Relaxed structures: P21/c ZrO2(110) on Cmc21 Mg2PN3(100)

2 cells of ZrO2(110) on 3 of Mg2PN3(100), with [1-10] along [01-1]; the film is strained by +3.6% and −1.2% in the plane and −0.4% along its normal. The learned potential PET-MAD placed the film on the substrate, for up to three pairs of terminations. DFT then relaxed up to 6 Å on each side of the interface, with the rest of the substrate held and the rest of the film rigid, and the same atoms of each slab alone.

The interface (48 Mg, 72 N, 80 O, 24 P and 40 Zr atoms), relaxed in r2SCAN+rVV10:
264
Lattice="4.6866 5.6369 0 -9.3732 5.6369 0 0 0 50.4" pbc="T T F"
Mg -2.306 1.897 7.257
Mg -4.649 3.744 7.258
Mg 0.037 3.744 7.258
Mg -6.992 7.534 7.257
Mg -2.306 7.534 7.257
Mg -4.649 9.381 7.258
N -0.215 1.73 7.361
N -2.558 3.909 7.362
N 2.129 3.909 7.362
N -4.902 7.367 7.361
N -0.215 7.367 7.361
N -2.558 9.546 7.362
P 0.104 0.933 8.728
P -6.926 4.706 8.729
P -2.24 4.706 8.729
P 2.447 4.706 8.729
P -4.583 6.57 8.728
P 0.104 6.57 8.728
N -5.26 5.025 8.752
N -0.573 5.025 8.752
N 4.113 5.025 8.752
N -7.603 6.251 8.752
N -2.916 6.251 8.752
N 1.771 6.251 8.752
N -0.231 1.713 10.117
N -2.575 3.925 10.117
N 2.111 3.925 10.117
N -4.918 7.35 10.117
N -0.231 7.35 10.117
N -2.575 9.562 10.117
Mg -2.352 1.876 10.345
Mg -4.696 3.761 10.344
Mg -0.009 3.761 10.344
Mg -7.039 7.513 10.345
Mg -2.352 7.513 10.345
Mg -4.696 9.398 10.344
Mg -0.007 0.936 12.019
Mg -7.037 4.701 12.019
Mg -2.35 4.701 12.019
Mg 2.336 4.701 12.019
Mg -4.694 6.573 12.019
Mg -0.007 6.573 12.019
N -4.923 4.527 12.241
N -0.237 4.527 12.241
N -7.266 6.746 12.241
N -2.58 6.747 12.241
N 2.107 6.747 12.241
N -4.923 10.164 12.241
P -2.243 1.905 13.604
N -0.58 2.199 13.604
N -2.923 3.438 13.604
N 1.763 3.438 13.604
P -4.586 3.731 13.604
P 0.101 3.732 13.604
P -6.929 7.542 13.604
P -2.243 7.542 13.604
N -5.267 7.836 13.604
N -0.58 7.836 13.604
N -2.923 9.075 13.604
P -4.586 9.368 13.604
N -4.923 4.527 14.967
N -0.237 4.527 14.967
N -7.266 6.746 14.967
N -2.58 6.747 14.967
N 2.107 6.747 14.967
N -4.923 10.164 14.967
Mg -0.007 0.936 15.19
Mg -7.037 4.701 15.19
Mg -2.35 4.701 15.19
Mg 2.336 4.701 15.19
Mg -4.694 6.573 15.19
Mg -0.007 6.573 15.19
Mg -2.35 1.882 16.869
Mg -4.694 3.755 16.869
Mg -0.007 3.755 16.869
Mg -7.037 7.519 16.869
Mg -2.35 7.519 16.869
Mg -4.694 9.392 16.869
N -0.237 1.709 17.091
N -2.58 3.928 17.091
N 2.107 3.928 17.091
N -4.923 7.346 17.091
N -0.237 7.346 17.091
N -2.58 9.565 17.091
P 0.101 0.913 18.454
P -6.929 4.724 18.454
P -2.243 4.724 18.454
P 2.444 4.724 18.454
N -5.267 5.017 18.454
N -0.58 5.017 18.454
N 4.107 5.017 18.454
N -7.61 6.257 18.454
N -2.923 6.257 18.454
N 1.763 6.257 18.454
P -4.586 6.55 18.454
P 0.101 6.55 18.454
N -0.237 1.709 19.817
N -2.58 3.928 19.817
N 2.107 3.928 19.817
N -4.923 7.346 19.817
N -0.237 7.346 19.817
N -2.58 9.565 19.817
Mg -4.676 3.74 19.97
Mg -2.341 7.556 19.952
Mg -2.348 1.858 20.082
Mg -0.031 3.747 20.066
Mg -7.044 7.512 20.059
Mg -4.69 9.398 20.068
Mg -7.02 4.714 21.727
Mg -2.397 4.759 21.704
Mg 0.043 6.493 21.658
Mg -4.723 6.602 21.709
N -2.66 6.833 21.747
Mg -0.034 0.942 21.795
N -4.917 4.539 21.773
Mg 2.331 4.574 21.822
N 2.136 6.584 21.986
N -4.875 10.188 22.017
N -0.264 4.439 22.075
N -7.226 6.808 22.079
N -2.936 3.307 23.087
P -4.577 3.689 23.094
P -2.251 7.509 23.138
N -0.603 7.816 23.109
P -2.34 1.787 23.358
N -5.198 7.945 23.378
N -2.845 9.095 23.401
P -4.481 9.449 23.398
N -0.633 2.027 23.475
P -0.024 3.596 23.454
P -6.832 7.587 23.458
N 1.694 3.424 23.566
N -2.492 6.491 24.325
N -4.762 4.556 24.406
Mg -0.474 6.334 24.604
N 1.743 6.742 24.746
N -0.603 4.291 24.8
Mg -2.765 4.461 24.78
Mg -4.414 6.61 24.805
N -4.726 10.292 24.81
Mg -6.631 4.714 24.926
N -6.95 6.772 24.862
Mg 2.35 4.683 25.143
Mg 0.301 1.103 25.218
O -4.021 7.642 26.546
O -0.931 6.424 26.634
O -2.946 3.595 26.733
O 1.162 5.008 26.748
O -6.301 9.028 26.733
O -0.533 2.147 26.777
O -5.562 5.046 26.839
Zr -0.876 4.232 26.928
Zr 1.013 7.231 26.897
Zr -4.372 9.68 26.912
O -8.069 5.941 27.072
Zr -6.223 6.944 27.093
O -0.438 8.267 28.132
Zr -2.287 7.317 28.179
Zr 2.096 4.356 28.435
Zr -4.376 4.515 28.4
O 3.976 5.151 28.35
Zr 0.172 1.403 28.534
O -3.124 9.178 28.497
O -2.329 5.249 28.612
O 1.695 6.548 28.627
O -0.02 3.73 28.787
O -4.83 6.597 28.764
O -7.224 7.842 28.755
O -1.009 1.812 30.222
O -3.324 3.239 30.209
O -5.661 4.631 30.169
O -8.06 5.953 30.225
O -2.305 7.586 30.282
Zr -1.37 4.061 30.433
O 2.166 4.767 30.443
Zr -6.063 6.815 30.444
Zr -3.167 9.509 30.578
Zr 1.511 6.784 30.676
O -0.315 5.816 30.794
O -5.009 8.616 30.769
O -2.692 5.157 31.695
O -7.379 7.976 31.695
Zr 0.194 1.358 31.921
Zr -4.493 4.177 31.921
Zr 3.048 4.07 32.126
Zr -1.638 6.888 32.126
O -0.642 3.307 32.213
O -5.328 6.125 32.213
O 0.366 7.725 32.346
O -4.32 10.543 32.346
O 2.687 6.282 32.388
O -1.999 9.1 32.388
O 1.685 4.345 33.784
O -0.684 5.719 33.827
O -3.002 7.163 33.784
O -5.37 8.538 33.827
O 0.322 1.683 33.96
O -4.365 4.501 33.96
Zr 1.321 6.557 34.045
Zr -3.366 9.375 34.045
Zr -0.511 3.63 34.252
Zr -5.197 6.449 34.252
O -2.312 2.651 34.477
O -6.998 5.469 34.477
O -0.039 7.669 35.318
O -4.726 10.488 35.318
Zr 2.847 3.87 35.544
Zr -1.84 6.689 35.544
Zr -3.672 3.763 35.749
Zr -8.358 6.582 35.749
O 2.011 5.819 35.835
O -2.675 8.637 35.835
O 0.654 3.157 36.01
O -1.667 4.6 35.968
O -4.033 5.975 36.01
O -6.354 7.418 35.968
O -0.349 1.22 37.407
O -5.035 4.038 37.407
O -2.717 2.594 37.45
O -7.404 5.413 37.45
O 2.975 4.195 37.582
O -1.712 7.013 37.582
Zr -0.713 3.432 37.668
Zr -5.399 6.25 37.668
Zr 2.142 6.142 37.874
Zr -2.544 8.961 37.874
O 0.341 5.163 38.1
O -4.345 7.981 38.1
O -2.045 4.526 38.956
O -6.732 7.345 38.956
Zr -3.873 3.586 39.126
Zr -8.559 6.404 39.126
Zr -0.976 6.29 39.329
Zr -5.663 9.108 39.329
O 0.035 2.727 39.457
O -4.652 5.546 39.457
O 3.307 5.664 39.63
O 0.989 7.135 39.562
O -1.379 8.482 39.63
O -3.697 9.954 39.562
O 2.336 3.679 40.977
O -2.35 6.497 40.977
O 0.032 5.184 41.096
O -4.654 8.003 41.096
O 0.825 1.022 41.184
O -3.862 3.841 41.184
Zr 2.034 5.928 41.388
Zr -2.652 8.746 41.388
O -1.684 2.121 41.607
Zr 0.186 3.059 41.58
O -6.37 4.939 41.607
Zr -4.501 5.877 41.58
Zr -1.21 6.09 42.657
Zr -5.897 8.908 42.657
Zr -2.931 3.226 42.781
Zr -7.617 6.045 42.781
O 0.739 7.039 42.84
O -3.948 9.857 42.84
O 2.848 5.148 43.012
O -1.838 7.966 43.012
O -1.02 4.011 43.124
O -5.707 6.829 43.124
O 1.448 2.464 43.161
O -3.239 5.283 43.161

The strained slab of P21/c ZrO2(110) alone (80 O and 40 Zr atoms), relaxed in r2SCAN+rVV10:
120
Lattice="4.6866 5.6369 0 -9.3732 5.6369 0 0 0 30.24" pbc="T T F"
O 0.882 5.027 6.865
O -1.343 6.302 6.895
O -3.805 7.845 6.865
O -6.029 9.12 6.895
O -0.533 2.338 7.023
O -5.22 5.157 7.023
O -3.103 3.275 7.172
O -7.79 6.093 7.172
Zr 0.578 7.088 7.237
Zr -4.108 9.906 7.236
Zr -1.148 4.22 7.358
Zr -5.835 7.039 7.358
Zr 2.147 4.43 8.439
O 4.026 5.358 8.426
Zr -2.54 7.248 8.439
O -0.66 8.176 8.426
Zr 0.292 1.559 8.634
Zr -4.394 4.378 8.634
O 1.522 6.472 8.83
O -3.165 9.29 8.83
O -2.38 5.115 8.917
O -7.067 7.933 8.918
O 0.002 3.803 9.041
O -4.685 6.621 9.041
O -0.978 1.826 10.385
O -5.665 4.644 10.385
O -3.346 3.173 10.456
O -8.032 5.991 10.456
O 2.293 4.758 10.559
O -2.393 7.576 10.559
Zr -1.377 4.017 10.686
Zr -6.064 6.835 10.686
Zr 1.516 6.723 10.886
Zr -3.17 9.542 10.886
O -0.309 5.781 11.048
O -4.996 8.6 11.048
O -2.696 5.146 11.917
O -7.383 7.965 11.917
Zr 0.19 1.347 12.143
Zr -4.497 4.166 12.143
Zr 3.045 4.059 12.348
Zr -1.642 6.877 12.348
O -0.646 3.296 12.434
O -5.332 6.114 12.434
O 2.683 6.271 12.609
O 0.362 7.714 12.567
O -2.003 9.089 12.609
O -4.324 10.532 12.567
O 1.681 4.334 14.006
O -0.688 5.708 14.049
O -3.006 7.152 14.006
O -5.374 8.527 14.049
O 0.318 1.672 14.181
O -4.369 4.49 14.181
Zr 1.317 6.546 14.267
Zr -3.37 9.364 14.267
Zr -0.514 3.619 14.473
Zr -5.201 6.438 14.473
O -2.316 2.64 14.699
O -7.002 5.458 14.699
O -0.043 7.658 15.54
O -4.73 10.477 15.54
Zr 2.843 3.859 15.765
Zr -1.844 6.678 15.765
Zr -3.675 3.752 15.971
Zr -8.362 6.571 15.971
O 2.007 5.808 16.057
O -2.679 8.627 16.057
O 0.65 3.146 16.232
O -1.671 4.589 16.19
O -4.037 5.964 16.232
O -6.358 7.407 16.19
O -0.353 1.209 17.628
O -5.039 4.027 17.628
O -2.721 2.583 17.672
O -7.408 5.402 17.672
O 2.971 4.184 17.804
O -1.716 7.002 17.804
Zr -0.717 3.421 17.889
Zr -5.403 6.239 17.889
Zr 2.139 6.131 18.096
Zr -2.548 8.95 18.096
O 0.337 5.152 18.321
O -4.349 7.97 18.321
O -2.049 4.515 19.178
O -6.735 7.334 19.178
Zr -3.877 3.575 19.347
Zr -8.563 6.393 19.347
Zr -0.98 6.279 19.55
Zr -5.666 9.098 19.55
O 0.031 2.716 19.678
O -4.655 5.535 19.678
O 0.985 7.124 19.784
O -3.701 9.943 19.784
O 3.303 5.653 19.852
O -1.383 8.471 19.852
O 2.332 3.668 21.199
O -2.354 6.487 21.199
O 0.028 5.173 21.318
O -4.658 7.992 21.318
O 0.821 1.011 21.406
O -3.866 3.83 21.406
Zr 2.03 5.917 21.61
Zr -2.656 8.735 21.61
O -1.688 2.11 21.829
Zr 0.182 3.048 21.802
O -6.374 4.928 21.829
Zr -4.505 5.866 21.802
Zr -1.214 6.079 22.879
Zr -5.901 8.897 22.879
Zr -2.935 3.215 23.003
Zr -7.621 6.034 23.003
O 0.735 7.028 23.061
O -3.951 9.846 23.061
O 2.844 5.137 23.233
O -1.842 7.955 23.233
O -1.024 4 23.346
O -5.711 6.818 23.346
O 1.444 2.453 23.383
O -3.242 5.272 23.383
